Relaxed structures: amorphous Hf62Si38 oxynitride with 50% N

A learned potential made each cell by melting and quenching, and DFT then relaxed it at 0 K.

A cell of the glass, with its volume free (Hf25N32O32Si15), relaxed in r2SCAN+rVV10:
104
Lattice="10.9477 0 0 0 10.9477 0 0 0 10.9477" pbc="T T T"
Si 4.425 7.608 0.148
N 1.339 0.364 0.221
Si 4.517 1.92 0.181
O 1.822 4.694 0.233
N 5.31 6.112 0.298
Hf 8.599 7.328 0.372
O 1.372 8.576 0.68
Hf 5.668 10.334 0.817
O 7.511 4.566 0.925
O 10.849 3.221 1.01
O 5.008 3.256 1.03
N 9.819 8.751 0.958
O 3.92 0.77 1.224
N 4.301 8.778 1.346
O 7.511 10.595 1.431
Si 6.394 5.713 1.511
Hf 8.874 3.085 1.583
Hf 2.606 9.773 1.597
Hf 0.959 1.678 1.795
Si 1.776 4.853 1.906
N 7.343 7.031 1.917
O 9.947 1.149 2.235
O 3.304 5.36 2.193
Hf 0.17 7.957 2.346
N 7.197 2.174 2.411
N 0.555 5.916 2.36
Si 5.857 3.23 2.579
O 1.879 3.34 2.6
Si 7.118 0.457 2.844
N 6.016 4.919 3.007
N 5.534 10.837 2.973
N 1.975 0.355 3.14
N 2.026 8.634 3.348
Hf 4.006 0.955 3.542
O 9.729 3.782 3.451
O 9.525 7.12 3.511
Si 9.745 0.324 3.683
N 4.647 2.799 3.66
N 10.591 9.785 3.8
Hf 7.609 6.339 3.85
Hf 3.856 4.758 4.089
Si 1.334 10.014 4.09
N 8.128 0.123 4.167
Hf 10.893 5.605 4.344
O 2.007 5.566 4.706
N 7.281 8.021 4.843
N 10.429 1.386 4.851
Si 9.824 3.005 4.931
O 4.332 6.571 4.995
Hf 9.313 8.54 5.203
O 8.903 5.452 5.283
Hf 2.42 7.542 5.272
O 8.295 2.836 5.472
N 0.266 7.358 5.483
O 3.886 0.624 5.614
O 0.074 3.9 5.716
N 1.688 10.009 5.774
O 4.086 8.984 5.947
N 3.52 3.685 5.999
Hf 5.733 7.661 6.051
Hf 8.223 0.994 6.2
Si 3.668 2.057 6.523
N 6.532 5.732 6.516
Si 3.225 10.239 6.519
Hf 0.299 0.429 6.61
N 9.384 10.163 6.627
Si 8.237 5.829 6.765
N 9.03 7.367 7.049
N 2.038 1.812 7.084
O 9.811 1.812 7.244
Hf 1.596 3.861 7.251
Hf 5.123 4.323 7.406
N 2.284 7.339 7.359
N 5.056 2.132 7.46
Hf 0.236 7.09 7.58
O 6.607 9.016 7.633
O 8.667 4.816 7.959
O 4.949 7.199 8.147
O 3.18 10.613 8.084
O 7.513 1.331 8.195
Hf 8.709 9.011 8.295
N 3.409 4.948 8.445
O 0.52 5.294 8.356
Si 3.311 6.703 8.516
O 0.397 0.079 8.652
Si 6.071 1.94 8.822
Si 6.132 8.1 8.918
O 10.614 8.396 9.002
Hf 9.622 1.469 9.149
N 0.658 2.73 9.062
Hf 2.049 1.172 9.208
N 6.056 3.681 9.198
N 7.587 7.588 9.562
Hf 7.837 4.556 9.741
O 9.136 10.523 9.752
O 5.312 8.805 10.129
N 5.617 1.025 10.23
O 3.313 2.573 10.245
Hf 0.045 4.285 10.191
N 3.193 6.919 10.171
N 8.958 2.998 10.328
Hf 3.806 4.803 10.549
Hf 0.016 9.706 10.526
O 9.545 5.708 10.574

A cell of the glass, with its volume free (Hf25N32O32Si15), relaxed in r2SCAN+rVV10:
104
Lattice="11.0082 0 0 0 11.0082 0 0 0 11.0082" pbc="T T T"
Si 1.28 5.203 0.02
N 7.199 9.097 0.06
O 10.75 4.688 0.252
N 6.791 4.937 0.276
N 10.981 1.792 0.403
N 9.956 10.162 0.433
N 7.316 0.961 0.548
N 8.781 3.225 0.678
Hf 7.002 6.933 0.86
Hf 0.592 0.052 1.082
Si 10.408 3.218 1.103
N 5.029 7.806 1.094
Si 6.837 10.466 1.134
Si 3.99 0.995 1.159
Hf 6.852 2.861 1.193
Hf 3.241 6.646 1.244
N 5.055 10.623 1.215
N 2.273 4.546 1.258
N 4.613 2.583 1.535
O 2.756 8.833 1.804
Si 4.408 9.178 1.894
O 2.626 0.575 2.031
O 7.286 9.949 2.619
N 10.888 3.55 2.654
O 7.278 6.87 2.813
N 0.268 0.295 3.124
O 6.814 2.706 3.155
N 2.534 6.513 3.238
Hf 1.699 4.51 3.258
O 5.193 5.13 3.384
Si 1.796 0.884 3.615
N 4.719 9.179 3.587
O 2.513 2.43 3.656
Hf 4.617 3.212 3.692
O 0.114 8.448 3.678
Hf 2.072 8.477 3.694
O 8.881 4.867 3.938
Hf 6.798 8.456 3.904
Si 9.996 3.735 4.056
O 5.103 1.012 4.289
O 2.729 10.627 4.301
Hf 7.054 5.333 4.507
Si 4.376 10.537 4.553
O 9.18 2.374 4.67
O 8.564 8.313 4.755
O 0.337 4.159 4.943
N 3.169 4.344 4.861
Hf 3.993 6.203 4.939
Hf 10.171 0.546 4.994
Hf 6.996 1.819 4.992
Si 10.152 8.306 4.972
O 1.127 1.27 5.217
N 5.948 7.029 5.275
N 6.128 3.647 5.43
O 7.958 0.101 5.55
O 2.735 7.785 5.493
Hf 1.849 3.011 5.916
N 10.728 7.016 5.886
O 10.304 9.697 5.903
N 4.626 10.106 6.168
O 7.959 5.717 6.371
O 1.692 9.687 6.873
N 10.275 0.978 7.03
O 5.902 1.524 6.965
Hf 1.293 7.587 7.006
O 3.365 2.642 7.092
O 4.587 5.587 7.105
Si 3.289 9.662 7.198
Hf 5.039 3.519 7.285
Hf 6.435 6.703 7.339
Hf 9.429 6.671 7.409
Hf 7.904 10.062 7.442
Si 5.136 0.173 7.501
N 0.561 3.28 7.541
N 1.912 5.794 7.663
Si 10.209 2.393 7.877
N 7.959 8.078 7.885
O 3.37 8.197 8.009
Hf 0.035 10.361 8.034
N 3.546 0.081 8.121
Si 0.776 4.734 8.345
O 10.806 8.299 8.354
N 6.157 10.255 8.468
O 7.132 5.13 8.713
N 10.285 5.407 8.727
Hf 3.351 6.38 9.039
N 9.127 10.53 8.97
N 9.109 2.712 9.057
N 4.982 3.742 9.337
N 5.501 6.939 9.353
O 1.273 10.803 9.59
O 1.773 4.252 9.716
Si 2.916 10.994 9.683
Si 5.82 5.179 9.886
Hf 5.418 8.937 9.949
Hf 8.791 4.651 10.077
Hf 9.119 8.817 10.228
O 3.546 9.609 10.278
Hf 9.125 1.114 10.552
N 3.306 1.316 10.629
N 1.917 6.737 10.648
Hf 3.544 3.377 10.82
O 4.232 5.443 10.829
O 8.748 6.817 10.78

A cell of the glass, with its volume free (Hf23N30O31Si15), relaxed in r2SCAN+rVV10:
99
Lattice="10.7881 0 0 0 10.7881 0 0 0 10.7881" pbc="T T T"
Si 2.562 8.568 0.057
Hf 0.27 5.977 0.165
Hf 7.699 8.047 0.245
N 7.943 0.621 0.354
N 8.468 6.17 0.406
O 3.198 2.563 0.492
Hf 3.16 4.624 0.54
O 5.325 4.618 0.645
O 2.071 6.13 1.014
O 10.089 2.137 1.079
Hf 3.22 0.655 1.166
O 10.645 9.842 1.263
O 2.721 8.866 1.647
O 10.271 5.07 1.932
Si 8.668 5.538 1.932
O 7.832 8.838 2.073
N 7.855 4.16 2.358
Hf 8.903 10.542 2.395
N 1.731 0.642 2.568
O 3.549 4.251 2.631
Hf 9.727 3.166 2.746
Hf 5.846 4.134 2.721
N 4.496 0.308 2.751
O 8.473 1.58 2.961
Hf 1.283 9.363 2.954
O 8.652 6.6 3.204
O 0.443 7.523 3.252
N 0.984 3.23 3.61
O 5.38 8.563 3.559
O 10.411 10.242 3.752
Si 1.6 1.608 3.899
N 5.96 2.478 3.894
Si 2.599 3.869 3.888
O 5.601 5.64 3.924
Si 4.442 9.806 3.869
Si 4.688 1.426 4.071
Si 10.025 6.939 4.126
Hf 7.299 8.312 4.071
O 2.89 9.305 4.318
N 7.877 10.281 4.388
N 3.181 2.276 4.486
O 9.363 2.964 4.788
Hf 7.736 1.605 4.851
O 9.248 8.096 4.907
O 2.275 4.942 5.056
O 10.37 5.738 5.146
N 4.937 0.067 5.234
O 0.99 1.174 5.386
Si 5.331 6.188 5.447
Hf 0.19 3.929 5.608
O 3.901 6.989 5.711
N 6.649 7.214 5.749
Hf 9.649 9.962 5.68
O 0.725 8.99 6.235
O 6.958 2.855 6.373
Hf 2.723 8.575 6.35
N 4.949 4.874 6.515
Hf 2.517 1.715 6.703
N 8.761 0.828 6.751
Si 5.602 3.447 7.104
N 1.651 3.615 7.119
Hf 2.95 5.362 7.059
N 4.487 2.099 7.301
Hf 5.108 10.753 7.253
N 8.958 8.786 7.36
N 2.978 10.426 7.445
N 9.79 3.772 7.468
N 2.061 7.137 7.603
Hf 7.257 7.579 7.603
N 5.363 8.837 7.93
Hf 8.162 2.609 8.039
Si 9.37 5.274 8.071
N 7.782 5.591 8.095
Hf 0.234 7.98 8.117
Hf 9.017 10.547 8.595
O 6.849 0.461 8.706
N 2.078 1.659 8.83
N 6.107 3.446 8.759
Hf 0.603 3.081 8.9
N 10.517 6.084 8.891
Si 2.015 10.74 8.906
N 0.394 10.064 8.954
N 9.748 1.664 9.224
O 3.467 4.501 9.225
Hf 4.241 2.619 9.38
Si 5.212 8.3 9.526
N 6.35 7.077 9.708
Hf 6.865 5.037 9.999
N 9.148 8.883 10.014
O 8.226 3.362 10.204
O 3.831 7.769 10.201
Si 6.492 0.293 10.344
N 2.733 10.196 10.329
N 0.987 7.971 10.401
O 1.077 4.18 10.495
Si 10.708 9.303 10.515
O 5.122 1.131 10.558
O 6.016 9.478 10.552
Si 8.967 1.956 10.724

A cell of the glass, with its volume free (Hf23N30O29Si14), relaxed in r2SCAN+rVV10:
96
Lattice="10.6144 0 0 0 10.6144 0 0 0 10.6144" pbc="T T T"
O 7.97 6.985 0.084
O 1.554 9.762 0.106
N 3.779 3.563 0.21
Si 0.469 8.447 0.218
O 5.577 8.509 0.151
O 7.402 2.044 0.401
N 10.034 1.023 0.821
Hf 7.734 5.173 0.842
Hf 3.23 5.322 1.055
Si 8.66 1.854 1.325
Hf 0.094 4.379 1.359
N 3.409 8.603 1.6
O 5.134 1.65 1.763
Si 1.991 9.544 1.76
O 1.467 5.735 1.949
N 0.546 8.561 1.887
O 7.975 9.196 1.937
O 8.781 3.434 1.959
O 9.566 5.882 2.252
O 8.411 1.165 2.813
O 7.042 5.903 2.751
N 4.14 5.988 2.809
Hf 9.919 10.288 2.795
N 1.68 0.08 2.953
Si 3.961 7.71 3.048
N 0.51 3.24 3.107
Hf 0.179 7.019 3.233
Si 4.809 1.885 3.289
O 5.379 8.346 3.545
N 3.726 3.214 3.551
Hf 7.431 8.029 3.621
Hf 1.958 2.045 3.715
O 4.176 0.474 3.958
Hf 9.405 2.624 3.991
Si 4.193 4.794 4
N 9.478 8.61 4.003
O 6.119 1.898 4.244
Si 7.23 5.243 4.241
N 2.66 7.878 4.219
O 5.727 4.583 4.571
N 10.06 0.777 4.696
N 8.177 4.006 4.896
Hf 2.563 10.014 4.944
N 0.663 6.104 5.044
N 7.819 6.531 5.135
Hf 5.782 0.002 5.339
Si 2.187 6.699 5.404
O 3.451 5.433 5.463
N 7.103 9.013 5.53
N 2.143 1.348 5.636
Hf 9.083 9.689 5.786
O 7.636 0.893 5.938
O 0.836 9.512 5.877
Hf 6.632 2.934 5.974
Hf 9.587 5.448 6.09
O 10.276 3.299 6.179
Hf 0.326 1.462 6.522
N 4.037 9.603 6.456
N 5.462 1.296 6.904
Hf 6.91 7.329 6.922
N 2.176 7.456 7.079
N 9.754 7.904 7.095
N 5.726 4.317 7.193
Si 4.352 5.253 7.197
Si 0.704 8.545 7.204
N 4.844 6.921 7.268
O 9.399 0.239 7.516
Si 3.768 8.225 7.451
N 7.951 5.684 7.844
N 0.02 5.48 7.889
N 7.817 2.918 8.006
Hf 4.036 0.507 8.082
Hf 7.374 0.953 8.054
N 3.129 4.547 8.088
Si 6.947 4.396 8.449
O 0.996 9.616 8.38
O 7.476 8.319 8.536
O 0.282 1.913 8.585
O 2.931 1.92 8.842
Hf 10.064 3.759 8.771
Hf 1.801 5.936 8.832
Hf 9.229 6.865 8.99
O 3.801 9.013 8.98
O 5.543 0.827 9.388
Si 2.816 3.441 9.431
Hf 10.246 0.22 9.519
O 8.149 0.061 9.673
N 1.338 4.162 10.025
N 6.416 4.401 10.074
O 0.579 7.045 10.065
N 3.363 6.693 10.195
O 9.67 8.866 10.164
N 9.352 4.745 10.332
Hf 5.526 2.465 10.607
Si 4.021 8.192 10.555
Hf 7.47 8.968 10.595

A cell of the glass, with its volume free (Hf25N32O32Si15), relaxed in r2SCAN+rVV10:
104
Lattice="11.0017 0 0 0 11.0017 0 0 0 11.0017" pbc="T T T"
Hf 5.638 4.73 -0.001
N 3.775 5.463 0.094
O 7.318 2.118 0.23
Hf 3.884 7.545 0.16
N 4.516 1.395 0.315
Si 7.774 6.76 0.285
O 10.391 4.487 0.491
O 1.156 1.411 0.68
Hf 0.095 6.549 0.738
N 6.134 6.877 0.839
Hf 8.781 0.424 1.065
O 2.132 7.49 1.228
N 9.065 6.903 1.291
O 10.595 10.527 1.444
O 1.617 4.99 1.459
Hf 4.634 10.464 1.474
O 9.567 2.4 1.578
Hf 0.581 3.161 1.713
O 6.677 10.708 1.675
Si 1.038 0.174 1.75
N 5.337 3.68 1.804
N 2.468 10.278 1.813
Si 4.378 2.26 1.862
O 2.865 2.919 2.095
N 4.52 8.487 2.262
Si 5.779 7.313 2.516
Hf 3.313 4.839 2.833
O 10.992 6.637 2.82
Hf 2.572 8.611 2.9
N 4.658 1.021 3.031
O 8.637 0.679 3.132
O 0.941 1.164 3.08
O 4.933 6.025 3.13
N 8.14 4.561 3.192
Hf 8.861 6.401 3.259
O 10.862 3.634 3.448
Hf 6.736 0.368 3.646
Hf 9.056 2.723 3.625
Hf 6.212 4.125 3.649
N 7.08 7.517 3.595
N 6.759 2.297 4.253
N 2.029 5.518 4.319
Si 0.617 6.437 4.314
N 4.207 3.85 4.54
O 1.019 8.061 4.547
Si 1.021 1.146 4.738
N 3.169 9.281 4.803
O 10.427 1.53 5.003
Hf 4.269 1.894 4.961
N 5.974 10.067 5.122
N 10.178 6.042 5.174
O 0.918 10.599 5.229
N 2.287 2.089 5.319
Hf 6.946 8.087 5.597
Si 1.66 9.212 5.613
Si 4.493 9.457 5.78
Hf 2.509 4.294 5.934
N 8.992 8.631 5.854
O 8.907 3.042 6.008
Si 9.366 7.047 6.332
O 4.935 7.834 6.318
Si 9.501 1.532 6.369
N 8.352 0.341 6.548
N 7.739 6.313 6.492
O 5.368 2.156 6.841
O 0.811 3.903 6.88
Hf 10.044 4.476 6.899
Si 8.698 9.746 7.136
N 4.284 10.441 7.139
Hf 6.269 0.244 7.199
O 2.316 6.112 7.161
N 1.591 8.869 7.241
O 4.181 4.445 7.366
O 10.564 1.522 7.593
N 7.085 9.32 7.714
N 10.071 6.501 7.791
Hf 4.21 6.567 7.788
Si 4.689 3.047 8.074
Hf 0.98 7.123 8.428
N 9.846 9.571 8.385
O 3.383 2.198 8.484
Hf 7.822 5.895 8.509
Hf 2.931 9.718 8.452
O 8.972 4.129 8.688
O 5.819 6.022 8.932
Hf 10.743 0.291 9.091
N 3.335 7.782 9.17
N 6.294 0.49 9.251
N 1.722 0.013 9.451
N 5.634 3.255 9.492
Hf 6.718 9.535 9.743
N 8.086 7.545 9.765
Si 9.389 8.726 9.835
N 1.193 5.942 10.014
Hf 2.668 1.622 10.225
O 9.693 1.501 10.267
Si 5.985 1.756 10.301
O 10.823 8.08 10.297
O 1.882 3.413 10.464
Hf 8.986 3.363 10.667
O 7.701 5.116 10.73
O 4.856 9.432 10.67
N 8.516 9.906 10.703
Si 2.196 4.937 10.833

A cell of the glass, with its volume free (Hf25N32O32Si15), relaxed in r2SCAN+rVV10:
104
Lattice="10.876 0 0 0 10.876 0 0 0 10.876" pbc="T T T"
Si 10.327 7.723 0.022
Hf 9.511 0.414 0.093
Hf 6.563 2.901 0.068
Si 8.483 5.311 0.135
O 2.219 1.269 0.19
Si 0.045 3.877 0.765
N 3.374 3.725 1.021
O 7.096 4.985 0.998
O 6.355 10.05 0.996
O 9.702 4.891 1.114
N 2.823 8.027 1.082
O 3.853 10.673 1.073
Hf 4.793 8.793 1.349
Hf 1.758 10.317 1.346
O 6.043 7.308 1.474
N 10.865 7.629 1.644
N 0.013 0.287 1.651
Hf 4.083 1.839 1.734
O 8.284 0.808 1.841
N 6.026 2.34 1.979
Si 7.417 10.305 2.14
N 0.849 3.453 2.191
Si 6.624 6.035 2.237
O 8.454 9.118 2.281
Si 2.437 4.095 2.388
Hf 1.734 7.407 2.655
O 2.464 5.63 2.809
Hf 10.426 1.788 2.885
O 8.814 3.117 2.888
O 5.424 5.367 3.079
N 8.004 6.224 3.176
Hf 9.387 7.685 3.163
O 1.76 9.388 3.311
N 3.15 0.707 3.352
O 4.351 9.112 3.39
Hf 7.251 1.898 3.532
O 6.707 10.73 3.56
N 3.388 3.328 3.669
Si 3.13 10.01 3.994
Hf 8.853 4.625 4.149
O 10.664 5.95 4.184
O 0.96 1.941 4.345
Si 2.63 1.972 4.333
O 9.254 0.898 4.377
N 7.009 3.789 4.841
Hf 4.956 4.617 4.767
O 6.599 8.325 4.86
N 9.801 8.477 4.99
O 2.04 7.137 5.075
O 6.042 1.512 5.352
O 9.824 3.566 5.521
Si 0.825 6.063 5.482
Hf 5.971 10.12 5.452
N 3.185 9.977 5.708
Hf 9.536 10.328 5.779
O 1.627 4.662 5.922
N 2.716 1.829 6.045
N 5.059 6.271 6.072
Si 6.597 2.84 6.212
Hf 0.614 2.979 6.198
Si 6.396 7.424 6.219
O 0.578 0.064 6.471
Si 9.615 7.588 6.474
N 7.626 10.526 6.517
Si 2.223 0.226 6.647
Hf 3.263 7.904 6.594
N 7.996 7.027 6.824
N 5.241 3.633 6.891
N 10.87 6.438 6.905
N 5.303 8.689 7.049
O 7.675 2.383 7.375
N 9.72 8.891 7.599
Hf 3.905 2.284 7.684
O 2.042 8.813 7.9
O 5.097 0.623 8.087
N 0.128 3.463 8.127
Hf 4.96 5.5 8.167
Hf 7.049 0.435 8.302
N 2.378 0.702 8.324
N 3.1 6.434 8.346
Hf 1.166 5.335 8.558
Hf 0.294 9.87 8.652
Hf 8.25 7.908 8.84
Si 5.575 8.495 8.754
Hf 9.174 2.697 8.907
N 2.87 3.597 8.911
N 6.215 6.933 8.87
N 10.341 0.852 8.965
O 6.942 9.445 9.119
Hf 1.138 2.172 9.565
O 0.672 7.111 9.824
Hf 3.716 0.14 9.881
O 8.159 4.183 9.856
O 5.254 4.399 9.941
Hf 2.618 7.92 9.875
N 4.426 9.016 9.867
N 7.757 1.451 9.983
O 1.769 9.764 10.249
Si 3.868 3.551 10.326
N 9.888 9.279 10.283
N 4.71 1.992 10.36
O 0.959 4.53 10.436
N 8.926 6.804 10.441
N 10.295 2.497 10.855
